Relaxed structures: amorphous PrYO3 on GaN

The learned potential PET-MAD made the insulator by melting and quenching. DFT then relaxed each cell, the stacks only partly.

A periodic stack with two interfaces, and hydrogen caps where the channel is cut (Ga120H18N120O69Pr20Y20), relaxed in r2SCAN:
367
Lattice="9.5674 5.5237 0 -9.5674 5.5237 0 0 0 46.6412" pbc="T T T"
Ga -1.598 2.754 0.002
Ga 1.637 8.295 0.018
Ga -6.409 5.566 0.065
Ga 6.393 5.504 0.439
N 0.013 1.843 0.609
N 3.192 1.891 0.639
N -4.772 4.633 0.602
N -1.581 4.617 0.581
N 1.648 4.656 0.552
N -3.189 7.399 0.612
N -0.006 7.4 0.6
N 6.349 7.378 0.635
N 4.802 4.56 0.685
N 3.243 7.391 0.657
N -1.574 10.111 0.676
N 1.593 10.126 0.681
Ga 1.598 4.611 2.539
Ga 0.009 1.84 2.564
Ga -3.197 1.872 2.629
Ga 3.189 1.853 2.579
Ga -4.779 4.61 2.564
Ga -1.592 4.615 2.552
Ga 4.759 4.578 2.637
Ga -3.191 7.372 2.554
Ga -0.002 7.369 2.557
Ga 3.197 7.371 2.586
Ga -1.564 10.105 2.635
Ga 1.594 10.124 2.601
N 0 0 3.237
N -4.784 2.762 3.237
N -1.595 2.762 3.237
N 1.595 2.762 3.237
N 4.784 2.762 3.237
N -6.378 5.524 3.237
N -3.189 5.524 3.237
N 0 5.524 3.237
N 3.189 5.524 3.237
N 6.378 5.524 3.237
N -1.595 8.286 3.237
N 1.595 8.286 3.237
Ga 0 0 5.194
Ga -4.784 2.762 5.194
Ga -1.595 2.762 5.194
Ga 1.595 2.762 5.194
Ga 4.784 2.762 5.194
Ga -6.378 5.524 5.194
Ga -3.189 5.524 5.194
Ga 0 5.524 5.194
Ga 3.189 5.524 5.194
Ga 6.378 5.524 5.194
Ga -1.595 8.286 5.194
Ga 1.595 8.286 5.194
N -3.189 1.841 5.834
N 0 1.841 5.834
N 3.189 1.841 5.834
N -7.973 4.603 5.834
N -4.784 4.603 5.834
N -1.595 4.603 5.834
N 1.595 4.603 5.834
N 4.784 4.603 5.834
N 7.973 4.603 5.834
N -3.189 7.365 5.834
N 0 7.365 5.834
N 3.189 7.365 5.834
Ga -3.189 1.841 7.792
Ga 0 1.841 7.792
Ga 3.189 1.841 7.792
Ga -7.973 4.603 7.792
Ga -4.784 4.603 7.792
Ga -1.595 4.603 7.792
Ga 1.595 4.603 7.792
Ga 4.784 4.603 7.792
Ga 7.973 4.603 7.792
Ga -3.189 7.365 7.792
Ga 0 7.365 7.792
Ga 3.189 7.365 7.792
N 0 0 8.432
N -4.784 2.762 8.432
N -1.595 2.762 8.432
N 1.595 2.762 8.432
N 4.784 2.762 8.432
N -6.378 5.524 8.432
N -3.189 5.524 8.432
N 0 5.524 8.432
N 3.189 5.524 8.432
N 6.378 5.524 8.432
N -1.595 8.286 8.432
N 1.595 8.286 8.432
Ga 0 0 10.389
Ga -4.784 2.762 10.389
Ga -1.595 2.762 10.389
Ga 1.595 2.762 10.389
Ga 4.784 2.762 10.389
Ga -6.378 5.524 10.389
Ga -3.189 5.524 10.389
Ga 0 5.524 10.389
Ga 3.189 5.524 10.389
Ga 6.378 5.524 10.389
Ga -1.595 8.286 10.389
Ga 1.595 8.286 10.389
N -3.189 1.841 11.029
N 0 1.841 11.029
N 3.189 1.841 11.029
N -7.973 4.603 11.029
N -4.784 4.603 11.029
N -1.595 4.603 11.029
N 1.595 4.603 11.029
N 4.784 4.603 11.029
N 7.973 4.603 11.029
N -3.189 7.365 11.029
N 0 7.365 11.029
N 3.189 7.365 11.029
H -3.189 1.841 12.049
H 0 1.841 12.049
H 3.189 1.841 12.049
H -7.973 4.603 12.049
H -1.595 4.603 12.049
H 4.784 4.603 12.049
H -3.189 7.365 12.049
H 0 7.365 12.049
H 3.189 7.365 12.049
H -3.189 1.841 16.009
H 0 1.841 16.009
H 3.189 1.841 16.009
H -7.973 4.603 16.009
H -1.595 4.603 16.009
H 4.784 4.603 16.009
H -3.189 7.365 16.009
H 0 7.365 16.009
H 3.189 7.365 16.009
N -3.189 1.841 17.029
N 0 1.841 17.029
N 3.189 1.841 17.029
N -7.973 4.603 17.029
N -4.784 4.603 17.029
N -1.595 4.603 17.029
N 1.595 4.603 17.029
N 4.784 4.603 17.029
N 7.973 4.603 17.029
N -3.189 7.365 17.029
N 0 7.365 17.029
N 3.189 7.365 17.029
Ga 0 0 17.669
Ga -4.784 2.762 17.669
Ga -1.595 2.762 17.669
Ga 1.595 2.762 17.669
Ga 4.784 2.762 17.669
Ga -6.378 5.524 17.669
Ga -3.189 5.524 17.669
Ga 0 5.524 17.669
Ga 3.189 5.524 17.669
Ga 6.378 5.524 17.669
Ga -1.595 8.286 17.669
Ga 1.595 8.286 17.669
N 0 0 19.626
N -4.784 2.762 19.626
N -1.595 2.762 19.626
N 1.595 2.762 19.626
N 4.784 2.762 19.626
N -6.378 5.524 19.626
N -3.189 5.524 19.626
N 0 5.524 19.626
N 3.189 5.524 19.626
N 6.378 5.524 19.626
N -1.595 8.286 19.626
N 1.595 8.286 19.626
Ga -3.189 1.841 20.266
Ga 0 1.841 20.266
Ga 3.189 1.841 20.266
Ga -7.973 4.603 20.266
Ga -4.784 4.603 20.266
Ga -1.595 4.603 20.266
Ga 1.595 4.603 20.266
Ga 4.784 4.603 20.266
Ga 7.973 4.603 20.266
Ga -3.189 7.365 20.266
Ga 0 7.365 20.266
Ga 3.189 7.365 20.266
N -3.189 1.841 22.223
N 0 1.841 22.223
N 3.189 1.841 22.223
N -7.973 4.603 22.223
N -4.784 4.603 22.223
N -1.595 4.603 22.223
N 1.595 4.603 22.223
N 4.784 4.603 22.223
N 7.973 4.603 22.223
N -3.189 7.365 22.223
N 0 7.365 22.223
N 3.189 7.365 22.223
Ga 0 0 22.863
Ga -4.784 2.762 22.863
Ga -1.595 2.762 22.863
Ga 1.595 2.762 22.863
Ga 4.784 2.762 22.863
Ga -6.378 5.524 22.863
Ga -3.189 5.524 22.863
Ga 0 5.524 22.863
Ga 3.189 5.524 22.863
Ga 6.378 5.524 22.863
Ga -1.595 8.286 22.863
Ga 1.595 8.286 22.863
N 0 0 24.82
N -4.784 2.762 24.82
N -1.595 2.762 24.82
N 1.595 2.762 24.82
N 4.784 2.762 24.82
N -6.378 5.524 24.82
N -3.189 5.524 24.82
N 0 5.524 24.82
N 3.189 5.524 24.82
N 6.378 5.524 24.82
N -1.595 8.286 24.82
N 1.595 8.286 24.82
Ga -4.801 4.581 25.429
Ga -1.557 4.593 25.396
Ga -3.193 7.397 25.382
Ga -0.005 1.847 25.516
Ga 3.164 1.835 25.471
Ga 1.604 4.602 25.483
Ga 4.801 4.603 25.483
Ga 7.98 4.611 25.546
Ga 6.368 7.341 25.518
Ga 0 7.359 25.476
Ga 3.173 7.378 25.489
Ga 1.578 10.121 25.51
N -1.535 4.63 27.332
N -3.24 7.385 27.304
N 3.073 1.777 27.414
N 4.831 4.548 27.423
N -4.737 4.553 27.415
N 1.641 4.613 27.431
N -0.041 7.32 27.41
N 3.128 7.415 27.433
N -0.076 1.908 27.486
N 6.334 7.271 27.497
N 1.563 10.116 27.473
Ga -3.14 5.546 27.598
N -1.55 10.101 27.552
Ga -6.364 5.448 28.047
Ga 3.265 5.552 28.012
Ga -4.879 8.214 27.994
Ga -1.717 2.822 28.066
Ga 1.541 2.799 28.142
Ga 0.05 5.507 28.108
Ga -1.633 8.21 28.067
Ga 1.478 8.27 28.147
Ga 0.032 0.074 28.238
Ga 4.751 8.207 28.156
Ga 6.395 5.419 28.282
O -2.225 3.501 29.723
O -5.019 7.745 29.736
O 3.669 5.742 29.762
O -1.997 7.608 29.783
O -6.094 5.082 29.859
O 0.322 0.51 30.009
O 1.542 3.048 30.02
O 0.208 5.385 29.961
O 1.044 8.222 29.973
O 4.706 8.293 29.996
O 6.562 5.128 30.166
Y -3.893 4.738 30.716
Y 2.309 4.905 31.11
Pr -6.958 6.799 31.094
Y -3.614 8.581 31.08
Y -0.577 6.978 31.225
Y 2.745 8.853 31.189
Pr -0.689 3.45 31.362
Pr 5.17 6.558 31.608
Pr 8.851 5.227 31.934
O -2.066 5.275 32.035
O 4.228 4.173 32.09
O 2.743 6.896 32.164
O -7.928 4.805 32.313
O -4.555 6.846 32.28
O -1.99 1.735 32.438
O -1.611 8.608 32.404
O -4.708 3.856 32.455
O 0.901 4.758 32.921
O 2.016 1.896 33.299
Y 4.056 2.739 33.798
Y -3.699 5.347 33.88
O 4.901 6.334 34.147
O 8.968 5.29 34.342
Pr 2.364 6.348 34.387
Y -2.749 1.923 34.588
Pr -7.733 5.162 34.69
Pr 0.876 3.2 34.841
Pr -1.374 8.639 34.841
O 1.01 8.188 34.918
O -5.367 6.344 34.997
O -3.767 8.831 35.046
O -3.583 3.772 35.431
O 3.018 4.06 35.422
O -2.45 6.422 35.696
O -1.067 2.746 35.832
Y 5.003 5.055 36.093
O 0.545 5.277 36.196
O 1.317 1.188 36.471
O 6.458 6.481 36.5
Y -4.222 7.167 36.648
O -6.851 4.118 36.761
O 3.39 6.607 36.885
Pr -1.524 4.702 37.184
O -0.93 9.227 37.185
Pr -4.719 2.996 37.338
Pr 1.147 8.08 37.357
Pr -1.009 1.006 37.501
Pr 2.084 4.721 37.818
O 5.47 3.589 37.927
Y -7.173 5.797 38.162
O -4.923 5.768 38.202
O -2.423 2.792 38.407
Y -2.216 8.769 38.877
O 0.191 4.139 39.073
O -1.872 6.507 39.071
O 2.967 3.052 39.204
O 1.492 6.564 39.205
O 0.623 1.112 39.345
O 1.457 9.52 39.305
O 7.505 5.296 39.637
O -4.879 3.181 39.736
Y -2.968 2.111 40.423
Pr 4.621 4.199 40.429
Pr -3.923 5.664 40.353
Y 1.297 2.804 40.59
Y -0.272 5.702 40.583
Pr 2.663 7.908 40.648
Pr 0.052 10.667 40.932
O -3.537 8.164 41.061
O -2.53 4.098 41.237
O 4.795 6.465 41.634
O 3.098 3.504 42.002
O 1.342 6.521 42.047
O 1.338 1.159 42.143
O 0.197 3.971 42.14
O -1.796 1.19 42.261
O -1.454 6.658 42.329
O 1.496 9.222 42.258
O -5.101 5.773 42.43
Pr -1.767 4.474 43.404
Y -6.408 7.267 43.392
Y -3.192 7.509 43.399
Pr 2.038 4.938 43.532
Y 0.193 7.796 43.549
Y -0.152 1.571 43.722
Y -6.321 4.042 43.664
Pr 5.778 6.547 43.708
O 4.72 2.744 44.683
O 1.536 2.8 44.719
O -4.699 2.908 44.662
O 0.072 5.694 44.706
O -3.133 5.766 44.746
O -1.676 8.381 44.692
O -1.809 2.556 44.824
O 3.888 5.646 44.848
O -0.195 10.867 44.815
O -6.631 5.662 44.902
O 1.87 8.245 44.852
Ga -4.794 2.814 46.546
Ga -4.783 8.277 46.53
Ga -1.61 8.303 46.539
Ga 1.606 2.786 46.583
Ga -3.188 5.575 46.557
Ga 0.019 5.571 46.554
Ga 3.309 5.583 46.603
Ga 0.02 11.011 46.596
